Relaxed point defects in LaAlO3 (R-3c)

Each is one defect in a periodic cell, named by the atoms that it adds and removes. Nearby atoms may have rearranged, and its site needn't be the most stable one. Unless it was free, the lattice is the bulk crystal's, which may come from another functional.

One interstitial Ca atom (Al16CaLa16O48, charge +2), loosely relaxed in r2SCAN:
81
Lattice="-5.3686 3.0996 8.7403 -5.3686 -3.0996 -8.7403 0 -6.1991 8.7403" pbc="T T T"
La -5.358 -3.122 -5.46
O -4.115 -2.205 -3.418
O -5.382 -4.61 -3.296
O -6.815 -2.382 -3.178
Al -5.349 -3.074 -2.264
O -3.786 -3.842 -1.347
La -2.438 -1.348 -1.316
O -5.314 -1.472 -1.213
La -5.34 -6.15 -1.1
La -8.023 -1.55 -1.097
O -6.521 -3.895 -0.9
Ca -4.301 -2.638 0.287
O -2.35 -2.993 0.93
O -5.238 -7.615 0.951
O -4.185 -5.051 1.063
O -8.228 -3.099 1.099
O -6.669 -0.869 1.107
O -9.392 -0.723 1.109
O -3.924 -0.656 1.059
O -6.923 -5.554 1.245
O -1.299 -0.573 1.168
La -6.09 -3.473 1.651
Al -5.368 -6.281 2.209
Al -8.151 -1.482 2.217
Al -2.614 -1.497 2.181
O -4.102 -2.494 3.039
O -3.893 -6.876 3.133
La -2.695 -4.616 3.233
La -5.35 -0.008 3.245
O -6.599 -7.209 3.28
O -9.443 -2.33 3.282
O -1.358 -2.317 3.263
O -8.068 0.006 3.276
La -8.283 -4.747 3.439
O -6.835 -2.32 3.414
O -2.792 -0.089 3.38
O -5.536 -4.777 3.457
Al -0.034 -3.068 4.377
Al -2.674 1.513 4.373
Al -5.361 -3.093 4.466
O -5.222 -1.468 5.321
O -2.619 -6.155 5.393
O -7.961 -6.141 5.373
O -4.006 -3.843 5.441
La -8.026 -1.534 5.439
La -2.659 -1.55 5.448
La -5.365 -6.21 5.478
O -9.409 -3.87 5.489
O -1.351 -3.798 5.459
O -6.771 0.742 5.519
O -4.104 0.954 5.459
O -6.704 -3.745 5.6
Al -2.656 -4.589 6.514
Al -5.316 -0.022 6.527
Al -8.038 -4.65 6.593
O -3.877 -0.727 7.518
O -9.344 -5.567 7.575
O -6.686 -5.442 7.644
O -3.97 -5.412 7.593
O -1.276 -5.412 7.58
La -5.336 -3.152 7.646
O -6.528 -1.014 7.599
O -2.659 -3.098 7.658
O -5.421 1.487 7.724
O -8.155 -3.188 7.772
Al -10.682 -6.156 8.74
Al -5.339 -6.174 8.709
Al -7.941 -1.601 8.687
Al -2.766 -1.596 8.697
O -4.173 -2.267 9.744
La -8.011 -4.684 9.819
O -5.365 -4.652 9.789
La -2.682 -4.662 9.81
La -5.352 0.005 9.826
O -6.831 -2.393 9.927
Al -5.397 -3.126 10.899
O -3.933 -3.845 11.928
O -6.596 -3.985 12.046
O -5.392 -1.583 12.054
Al -8.04 -4.633 13.043
La -5.346 -3.086 14.183

One interstitial Ca atom (Al16CaLa16O48), relaxed in r2SCAN:
81
Lattice="-5.3686 3.0996 8.7403 -5.3686 -3.0996 -8.7403 0 -6.1991 8.7403" pbc="T T T"
La -5.377 -3.121 -5.475
Al -5.366 -6.215 -4.308
O -4.209 -2.319 -3.483
O -6.839 -2.539 -3.325
O -5.242 -4.736 -3.151
Al -5.456 -3.166 -2.221
La -3.427 -1.13 -1.694
O -5.642 -1.479 -1.21
La -5.382 -6.245 -1.081
O -3.875 -3.604 -1.065
La -8.077 -1.567 -1.084
O -6.605 -3.948 -1.025
Ca -1.716 -2.175 -0.266
Al -8.001 -4.693 -0.008
Al -10.692 -0.008 0.025
O -3.917 -0.925 0.865
O -4.107 -5.401 1
O -5.358 -7.769 1.066
O -6.757 -5.524 1.104
O -7.98 -3.144 1.128
La -5.329 -3.11 1.075
O -9.309 -0.782 1.088
O -6.649 -0.813 1.141
O -2.558 -3.287 1.331
O -1.207 -0.774 1.276
Al -5.37 -6.218 2.136
Al -8.003 -1.552 2.212
Al -2.675 -1.566 2.259
O -3.959 -6.942 3.15
O -5.384 -4.632 3.227
O -4.071 -2.286 3.237
O -2.827 0.037 3.182
O -6.678 -7.051 3.283
La -8.025 -4.687 3.305
La -2.684 -4.667 3.28
O -9.389 -2.326 3.313
O -6.72 -2.307 3.327
O -8.035 -0.01 3.275
La -5.376 -0.029 3.296
O -1.364 -2.236 3.457
Al -5.371 -3.067 4.355
Al -2.726 1.507 4.358
La -5.572 -6.085 5.289
O -2.696 -6.087 5.282
O -9.389 -3.997 5.393
O -3.998 -3.809 5.402
O -4.122 0.781 5.389
O -6.715 -3.861 5.493
O -1.298 -3.889 5.526
La -2.718 -1.573 5.465
La -8.048 -1.546 5.495
O -5.357 -1.538 5.456
O -8.02 -6.28 5.555
O -6.856 0.759 5.622
Al -2.69 -4.56 6.515
Al -8.097 -4.645 6.579
Al -5.313 -0.043 6.551
O -9.456 -5.4 7.638
O -4.182 -5.254 7.595
La -5.372 -3.108 7.649
O -2.663 -3.106 7.632
O -8.197 -3.043 7.567
O -3.899 -0.764 7.602
O -1.46 -5.561 7.67
O -6.537 -0.995 7.724
O -5.195 1.532 7.65
O -6.807 -5.306 7.791
Al -5.459 -6.162 8.777
Al -8.045 -1.644 8.771
La -8.088 -4.682 9.834
La -2.68 -4.695 9.822
O -6.773 -2.567 9.829
O -4.053 -2.365 9.795
O -5.25 -4.761 9.947
La -5.081 -0.173 10.051
Al -5.367 -3.176 10.948
O -5.469 -1.555 12.001
O -6.626 -3.976 12.078
O -3.98 -3.764 12.063
Al -8.056 -4.663 13.001
La -5.383 -3.127 14.226

One interstitial Ca atom (Al16CaLa16O48, charge +1, atomic moments summing to 0.8 μB), loosely relaxed in r2SCAN:
81
Lattice="-5.3686 3.0996 8.7403 -5.3686 -3.0996 -8.7403 0 -6.1991 8.7403" pbc="T T T"
La -5.38 -3.121 -5.473
Al -5.364 -6.214 -4.314
O -4.203 -2.321 -3.479
O -6.834 -2.551 -3.333
O -5.23 -4.747 -3.135
Al -5.454 -3.167 -2.22
La -3.43 -1.128 -1.699
O -5.639 -1.464 -1.23
La -5.387 -6.245 -1.078
O -3.86 -3.584 -1.056
La -8.073 -1.567 -1.085
O -6.597 -3.935 -1.007
Ca -1.74 -2.182 -0.261
Al -8.001 -4.691 -0.005
Al -10.696 -0.012 0.022
O -3.9 -0.937 0.848
O -4.118 -5.404 0.991
O -5.362 -7.783 1.083
O -6.772 -5.539 1.11
La -5.323 -3.105 1.073
O -9.302 -0.795 1.069
O -6.638 -0.835 1.138
O -7.998 -3.162 1.154
O -2.551 -3.294 1.341
O -1.194 -0.802 1.276
Al -5.373 -6.218 2.138
Al -8.004 -1.554 2.211
Al -2.675 -1.564 2.265
O -3.959 -6.93 3.161
O -5.399 -4.632 3.228
O -4.081 -2.276 3.235
O -2.824 0.054 3.165
O -6.672 -7.033 3.306
La -8.027 -4.676 3.299
La -2.681 -4.671 3.286
O -9.406 -2.324 3.293
O -6.734 -2.305 3.345
O -8.038 -0.002 3.261
La -5.379 -0.024 3.303
O -1.375 -2.228 3.472
Al -5.373 -3.069 4.356
Al -2.724 1.51 4.36
La -5.561 -6.088 5.29
O -2.693 -6.095 5.294
O -9.377 -4.015 5.363
O -3.995 -3.819 5.392
O -4.124 0.781 5.387
O -6.703 -3.889 5.488
O -1.286 -3.907 5.521
O -5.359 -1.55 5.475
La -2.723 -1.57 5.469
La -8.051 -1.544 5.492
O -7.993 -6.286 5.563
O -6.862 0.748 5.623
Al -2.685 -4.556 6.515
Al -8.094 -4.647 6.574
Al -5.316 -0.041 6.554
O -8.199 -3.032 7.544
O -9.465 -5.394 7.629
O -4.179 -5.257 7.594
O -2.667 -3.095 7.622
O -3.896 -0.743 7.613
O -1.467 -5.557 7.681
La -5.377 -3.11 7.65
O -6.526 -0.989 7.746
O -5.216 1.531 7.651
O -6.807 -5.297 7.802
Al -5.459 -6.162 8.779
Al -8.047 -1.652 8.77
La -8.093 -4.687 9.835
La -2.682 -4.699 9.821
O -6.782 -2.584 9.823
O -4.067 -2.349 9.79
O -5.238 -4.769 9.958
La -5.088 -0.153 10.026
Al -5.366 -3.17 10.945
O -5.467 -1.529 11.964
O -6.621 -3.963 12.087
O -3.969 -3.735 12.069
Al -8.054 -4.664 12.998
La -5.378 -3.133 14.221
